Relaxed crystal structures

ZnIn2O4 (Fd-3m), relaxed in HSEsol:
{"group": "Fd-3m", "origin": 2, "cell": {"a": 8.847}, "sites": [["Zn", "8a", 0.125, 0.125, 0.125], ["In", "16d", 0.5, 0.5, 0.5], ["O", "32e", 0.2563, 0.2563, 0.2563]]}
